Relaxed surfaces of Na2Sr2N (P-3m1)

Miller indices refer to the conventional cell with roughly a = 3.8 Å, c = 26.0 Å. A slab's termination, or an adsorbate's site, needn't be the most stable one. Unless it was free, the lattice is the bulk crystal's, which may come from another functional.

A (0001) slab (2 N, 4 Na and 4 Sr atoms), relaxed in r2SCAN+rVV10 with the first 5 atoms held:
10
Lattice="3.8103 0 0 -1.9052 3.2998 0 0 0 37.9318" pbc="T T F"
Na 0 2.2 14.024
Na 0 0 17.126
Na 1.905 1.1 20.228
Sr 0 0 23.819
N 0 2.2 25.186
Sr 0 2.2 7.766
N 1.905 1.1 9.08
Sr 0 0 10.501
Sr 1.905 1.1 26.552
Na 0 0 30.037

A (0001) slab (2 N, 4 Na and 4 Sr atoms), relaxed in r2SCAN+rVV10 with the first 5 atoms held:
10
Lattice="3.8103 0 0 -1.9052 3.2998 0 0 0 38.0203" pbc="T T F"
Na 1.905 1.1 13.905
Sr 0 0 17.496
N 0 2.2 18.862
Sr 1.905 1.1 20.228
Na 0 0 23.908
Na 0 2.2 7.929
Na 0 0 10.889
Sr 0 2.2 27.524
N 1.905 1.1 28.946
Sr 0 0 30.259
